Relaxed surfaces of AsTeSe4 (C2/m)

Miller indices refer to the conventional cell with roughly a = 12.5 Å, b = 3.8 Å, c = 6.5 Å, beta = 99.8°. A slab's termination, or an adsorbate's site, needn't be the most stable one. Unless it was free, the lattice is the bulk crystal's, which may come from another functional.

A (11-1) slab (5 As, 20 Se and 5 Te atoms), relaxed in r2SCAN+D3(BJ) with the first 12 atoms held:
30
Lattice="6.5113 0 0 2.137 7.1875 0 0 0 29.5249" pbc="T T F"
Se 6.451 2.058 12.701
Se 7.439 5.515 12.799
As 2.163 3.276 13.527
Te 3.232 6.87 13.527
Se 3.399 1.037 14.256
Se 4.386 4.494 14.354
Se 7.533 3.696 15.9
Se 8.52 7.153 15.997
Te 2.176 1.32 16.726
As 3.245 4.914 16.726
Se 4.481 2.675 17.455
Se 5.468 6.132 17.552
As 8.416 7.151 7.233
Se 1.511 1.694 7.287
Te 6.279 3.531 7.266
Se 3.217 5.224 7.742
Se 5.207 0.383 9.359
Se 6.161 3.985 9.751
Te 2.087 5.273 10.265
As 1.043 1.694 10.499
Se 3.217 2.869 11.078
Se 4.407 6.672 11.082
Se 0.722 2.096 19.221
Se 2.326 5.475 19.268
As 4.515 6.493 19.775
Te 3.532 3.109 20.02
Se 5.414 4.609 20.974
Se 0.504 1.055 21.335
Se 4.144 1.28 22.114
Se 2.064 2.233 22.666

A (11-1) slab (10 As, 40 Se and 10 Te atoms), relaxed in r2SCAN+D3(BJ) with the first 28 atoms held:
60
Lattice="7.4985 0 0 -3.7113 12.4825 0 0 0 30.2537" pbc="T T F"
Se 5.727 3.849 11.884
Se 3.871 10.09 11.884
Se 1.824 3.888 11.981
Se -0.032 10.129 11.981
Se 1.955 0.644 13.527
Se 0.1 6.885 13.527
Se 5.551 0.683 13.625
Se 3.695 6.924 13.625
As 1.901 5.101 14.354
Te 5.65 5.101 14.354
As 0.045 11.343 14.354
Te 3.795 11.343 14.354
Se 0.107 3.279 15.082
Se -1.749 9.52 15.082
Se 3.702 3.318 15.18
Se 1.847 9.559 15.18
Se 3.834 0.074 16.726
Se 1.978 6.315 16.726
Se 7.429 0.113 16.823
Se 5.574 6.354 16.823
Te 0.03 4.532 17.552
As 3.779 4.532 17.552
Te -1.825 10.773 17.552
As 1.924 10.773 17.552
Se 1.985 2.709 18.281
Se 0.13 8.95 18.281
Se 5.581 2.748 18.378
Se 3.725 8.989 18.378
Se 2.073 2.206 6.897
Se -0.068 8.293 7.2
Se 3.613 8.898 7.513
Te 1.84 6.676 7.942
As 0.123 0.109 8.023
Te 3.604 0.702 7.981
As -1.713 6.704 8.112
Se -1.671 11.088 8.323
Se 2.296 10.669 8.352
Se -0.154 4.866 8.453
Se 3.712 4.505 8.726
Se 0.016 1.256 10.118
Se -1.762 7.536 10.395
Se 1.844 7.522 10.392
Se 3.651 1.4 10.52
Te 3.783 5.547 11.072
As 0.039 5.729 11.245
Te 1.971 11.847 11.201
As -1.713 12.016 11.297
Se 1.886 11.903 19.909
Se -0.174 5.594 20.185
Se 3.693 5.567 20.199
As 5.595 3.881 20.536
Te 1.951 3.689 20.721
Te 0.381 10.018 20.704
As 4.063 9.6 20.772
Se 2.068 0.243 21.004
Se -1.884 8.039 21.532
Se 2.163 8.396 21.642
Se 3.74 1.792 21.655
Se -0.426 2.399 22.484
Se 0.528 0.316 22.765

A (100) slab (3 As, 12 Se and 3 Te atoms), relaxed in r2SCAN+D3(BJ):
18
Lattice="3.753 0 0 0 6.4917 0 0 0 29.8823" pbc="T T F"
Se 0 2.304 7.123
Se 1.877 5.362 7.18
Te 1.877 1.124 8.781
As 0 4.37 8.787
Se 1.877 3.371 10.397
Se 0 6.449 10.448
Se 1.877 1.243 13.276
Se 0 4.313 13.332
Te 0 0.07 14.941
As 1.877 3.316 14.941
Se 0 2.319 16.55
Se 1.877 5.389 16.606
Se 0 0.183 19.435
Se 1.877 3.26 19.486
As 0 2.262 21.095
Te 1.877 5.507 21.102
Se 1.877 1.27 22.702
Se 0 4.328 22.759

A (110) slab (8 As, 32 Se and 8 Te atoms), relaxed in r2SCAN+D3(BJ) with the first 20 atoms held:
48
Lattice="6.4917 0 0 -2.1172 12.8493 0 0 0 28.6174" pbc="T T F"
Se 1.014 5.826 11.693
Se -0.045 12.251 11.693
Se -0.063 2.143 12.53
Se -1.121 8.568 12.53
Te 2.187 3.684 13.001
Te 1.129 10.109 13.001
Se 4.437 5.225 13.471
Se 3.379 11.65 13.471
Se 3.361 1.542 14.309
Se 2.302 7.967 14.309
As 5.433 3.136 14.796
As 4.375 9.561 14.796
Se 1.014 4.73 15.282
Se -0.045 11.155 15.282
Se -0.063 1.047 16.12
Se -1.121 7.472 16.12
Te 2.187 2.588 16.59
Te 1.129 9.013 16.59
Se 4.437 4.129 17.061
Se 3.379 10.554 17.061
Se 2.415 10.038 7.08
As 4.403 12.557 7.504
Se 4.666 10.162 7.652
As 5.318 5.492 7.866
Se 2.113 0.589 8.001
Se 0.756 6.914 7.992
Se -0.279 3.426 8.751
Te 1.182 11.192 9.263
Te 2.012 5.02 9.409
Se 3.158 12.785 9.719
Se 4.269 6.463 9.837
Se 3.242 2.702 10.727
Se 2.207 9.122 10.719
As 5.293 4.088 11.299
As 4.394 10.653 11.435
Se 3.342 0.434 18.059
Se 2.319 6.809 18.093
As 5.436 2.094 18.358
As 4.392 8.46 18.369
Se 0.104 9.955 19.109
Se 1.1 3.51 19.181
Se -1.897 12.563 19.229
Se 5.362 6.395 19.785
Te 0.962 7.728 20.119
Te 2.445 1.58 20.26
Se 4.537 2.857 20.739
Se 3.619 9.467 20.93
Se 3.322 11.756 20.994

A (201) slab (8 As, 32 Se and 8 Te atoms), relaxed in r2SCAN+D3(BJ) with the first 22 atoms held:
48
Lattice="7.506 0 0 1.8765 9.7346 0 0 0 30.6503" pbc="T T F"
As 1.877 0.336 11.849
As 5.63 0.336 11.849
Se 1.877 8.281 12.47
Se 5.63 8.281 12.47
Se 1.877 4.815 13.345
Se 5.63 4.815 13.345
Te 3.753 2.853 13.897
Te 7.506 2.853 13.897
Se 1.877 0.891 14.449
Se 5.63 0.891 14.449
Se 3.753 7.16 15.325
Se 7.506 7.16 15.325
As 1.877 5.371 15.946
As 5.63 5.371 15.946
Se 3.753 3.581 16.567
Se 7.506 3.581 16.567
Se 3.753 0.116 17.443
Se 7.506 0.116 17.443
Te 3.753 7.888 17.995
Te 7.506 7.888 17.995
Se 1.877 5.926 18.547
Se 5.63 5.926 18.547
Se 2.33 6.688 7.186
As 3.69 4.954 8.036
Se 2.023 3.223 8.207
As 7.6 4.623 8.228
Se 6.255 2.77 8.981
Se 7.5 9.399 9.172
Se 3.864 9.515 9.281
Te 1.953 7.548 9.838
Te 5.667 7.619 9.798
Se 3.756 5.533 10.439
Se 7.628 5.578 10.471
Se 7.455 2.189 11.034
Se 3.718 2.101 11.266
Se 1.846 2.54 19.559
Se 5.622 2.863 19.928
As 3.755 0.581 20.042
As 7.504 0.602 20.045
Se 7.478 8.626 20.68
Se 3.753 8.703 20.708
Se 3.646 5.239 21.65
Se 7.621 5.253 21.681
Te 1.843 3.051 22.046
Te 5.593 2.969 22.426
Se 3.702 1.131 22.768
Se 7.548 1.134 22.755
Se 1.897 6.203 22.931

A (111) slab (10 As, 40 Se and 10 Te atoms), relaxed in r2SCAN+D3(BJ) with the first 32 atoms held:
60
Lattice="6.5113 0 0 -0.0523 14.9969 0 0 0 29.5906" pbc="T T F"
Se 0.154 0.085 11.726
Se 3.207 1.944 11.666
Se 3.112 5.539 11.732
Se 0.128 7.583 11.726
Se 3.18 9.442 11.666
Se 3.086 13.038 11.732
Se 0.06 3.68 11.792
Se 0.034 11.178 11.792
Te 4.361 0 13.262
As 4.348 3.749 13.262
Te 4.335 7.498 13.262
As 4.322 11.248 13.262
Se 2.125 3.819 14.733
Se 2.099 11.317 14.733
Se 5.584 1.959 14.793
Se 2.031 7.414 14.798
Se 5.558 9.458 14.793
Se 2.004 14.912 14.798
Se 5.49 5.555 14.858
Se 5.463 13.053 14.858
Te 3.28 1.875 16.328
As 3.266 5.624 16.328
Te 3.253 9.373 16.328
As 3.24 13.122 16.328
Se 1.043 5.693 17.799
Se 1.017 13.192 17.799
Se 0.975 1.79 17.864
Se 4.502 3.834 17.859
Se 4.408 7.429 17.924
Se 0.949 9.288 17.864
Se 4.476 11.332 17.859
Se 4.382 14.928 17.924
Te 5.85 3.395 6.921
As 6.413 14.833 7.239
Se 0.993 1.903 8.116
Se 0.787 6.142 8.067
Se 4.123 7.623 8.42
Se 4.297 14.906 8.382
Se 1.081 13.226 8.524
Se 4.05 3.76 8.644
Se 4.277 11.137 8.617
Se 1.893 8.021 8.931
Te 5.367 13.017 10.079
Te 5.391 5.716 10.161
As 5.192 9.562 10.252
As 5.428 1.88 10.449
As 2.155 7.51 19.123
Te 2.215 3.683 19.347
As 2.332 14.877 19.336
Te 2.399 11.411 19.499
Se 6.108 7.093 20.583
Se 3.649 1.772 20.82
Se 3.402 13.244 20.965
Se 3.181 5.681 21.386
Se 5.671 9.294 21.434
Se 3.381 9.455 21.378
Se 0.292 0.35 21.638
Se 0.19 2.822 21.738
Te 0.908 5.807 22.42
As 2.071 1.611 22.609

A (310) slab (20 As, 80 Se and 20 Te atoms), relaxed in r2SCAN+D3(BJ) with the first 48 atoms held:
120
Lattice="8.4004 0 0 3.2723 25.7599 0 0 0 28.9267" pbc="T T F"
Se 3.417 1.637 12.074
Se 4.235 8.077 12.074
Se 5.053 14.517 12.074
Se 5.871 20.957 12.074
As 0.855 0.958 12.369
As 1.673 7.398 12.369
As 2.491 13.838 12.369
As 3.309 20.278 12.369
Se 6.694 0.28 12.664
Se 7.512 6.72 12.664
Se 8.33 13.16 12.664
Se 9.148 19.6 12.664
Se 2.631 5.188 13.495
Se 3.449 11.628 13.495
Se 4.267 18.068 13.495
Se 5.085 24.508 13.495
Te 8.407 4.338 13.753
Te 9.225 10.778 13.753
Te 10.043 17.218 13.753
Te 10.861 23.658 13.753
Se 5.783 3.489 14.01
Se 6.601 9.929 14.01
Se 7.419 16.369 14.01
Se 8.237 22.809 14.01
Se 0.902 1.956 14.841
Se 1.72 8.396 14.841
Se 2.538 14.836 14.841
Se 3.356 21.276 14.841
As 6.741 1.278 15.136
As 7.559 7.718 15.136
As 8.377 14.158 15.136
As 9.195 20.598 15.136
Se 4.179 0.6 15.432
Se 4.997 7.04 15.432
Se 5.815 13.48 15.432
Se 6.633 19.919 15.432
Se 8.517 5.507 16.262
Se 9.335 11.947 16.262
Se 10.153 18.387 16.262
Se 10.971 24.827 16.262
Te 5.892 4.658 16.52
Te 6.71 11.098 16.52
Te 7.528 17.538 16.52
Te 8.346 23.978 16.52
Se 3.268 3.808 16.778
Se 4.086 10.248 16.778
Se 4.904 16.688 16.778
Se 5.722 23.128 16.778
Se 4.309 0.855 5.986
Se 5.671 18.98 7.049
Se 5.142 12.406 7.087
Se 7.367 13.152 7.145
Se 5.927 25.402 7.108
Se 5.934 1.421 7.523
Te 6.492 16.687 7.978
Te 7.491 22.991 8.157
Se 2.714 3.371 8.295
Te 5.307 3.891 8.278
Se 5.024 22.251 8.26
Se 3.59 9.266 8.357
Te 6.045 10.061 8.38
Se 4.105 15.723 8.393
Se 8.03 3.531 8.838
Se 8.365 20.806 9.115
Se 7.62 14.285 9.202
Se 6.723 7.622 9.335
As 5.924 19.959 9.3
As 3.162 0.69 9.585
As 4.992 13.59 9.74
As 4.373 7.182 9.801
Se 2.504 12.848 9.835
Se 0.87 0.027 9.881
Se 3.238 19.291 9.902
Se 1.537 6.425 9.997
Se 7.019 17.716 10.26
Se 7.774 24.384 10.33
Se 6.118 11.251 10.662
Se 5.141 4.709 10.828
Te 2.523 4.143 10.94
Te 3.318 10.565 11.014
Te 4.141 17.036 10.978
Se 7.943 3.08 11.123
Se 10.883 22.537 11.138
Te 5.029 23.199 11.082
Se 9.179 9.643 11.185
Se 10.051 16.09 11.177
Se 6.702 2.245 17.666
As 5.868 14.585 17.674
Se 8.318 15.109 17.659
Se 7.713 8.629 17.751
Se 9.046 21.492 17.758
As 4.344 1.42 17.85
As 5.041 7.81 17.903
As 6.763 20.734 17.895
Se 2.459 7.298 18.17
Se 3.122 13.774 18.249
Se 1.455 0.756 18.254
Se 5.926 5.701 19.026
Se 8.419 25.084 19.006
Te 4.146 11.4 19.116
Se 7.571 18.581 19.083
Te 3.192 4.737 19.226
Se 6.558 12.147 19.226
Te 5.656 24.089 19.229
Te 4.848 17.964 19.492
Se 3.086 23.304 19.632
Se 0.698 3.908 19.747
Se 2.344 16.836 19.946
Se 3.203 21.01 20.048
Se 7.813 8.763 20.161
As 1.629 1.807 20.415
As 3.364 14.794 20.445
Se 5.679 15.722 20.419
Se 3.994 2.468 20.476
As 2.646 7.951 20.526
Se 4.824 8.884 20.545
Se 1.36 9.985 20.49
Se 6.811 21.849 20.502
As 4.865 21.152 21.771
Se 5.141 18.817 22.021

A (001) slab (6 As, 24 Se and 6 Te atoms), relaxed in r2SCAN+D3(BJ) with the first 12 atoms held:
36
Lattice="6.5113 0 0 -3.2448 10.7813 0 0 0 27.0549" pbc="T T F"
Se 3.347 1.007 11.91
Se 2.265 4.601 11.91
Se 1.184 8.195 11.91
Se -0.112 1.926 13.527
Se -1.194 5.52 13.527
Se -2.275 9.113 13.527
As 2.111 0.635 14.235
As 1.029 4.229 14.235
As -0.052 7.823 14.235
Se 3.252 2.938 14.943
Se 2.171 6.532 14.943
Se 1.089 10.126 14.943
Se 4.286 5.468 6.882
Se 2.954 8.652 7.06
As 0.226 0.074 7.816
As -0.46 4.07 7.815
As -1.585 7.508 7.898
Se 2.636 0.111 8.024
Se 1.086 5.727 8.441
Se 2.392 2.419 8.483
Se 5.177 3.554 10.106
Se 4.087 7.086 10.165
Se 2.921 10.7 10.183
Te 1.023 2.247 11.024
Te -0.015 5.789 11.072
Te -1.136 9.367 11.148
Se -1.163 7.516 16.533
Se 0.864 0.245 16.639
Se -0.032 3.803 16.685
Te 2.257 2.787 17.331
Te 1.285 6.277 17.394
Te 0.219 9.73 17.415
Se 3.44 4.954 18.193
Se 2.327 8.494 18.311
Se 4.619 1.274 18.782
Se 0.348 0.761 18.954
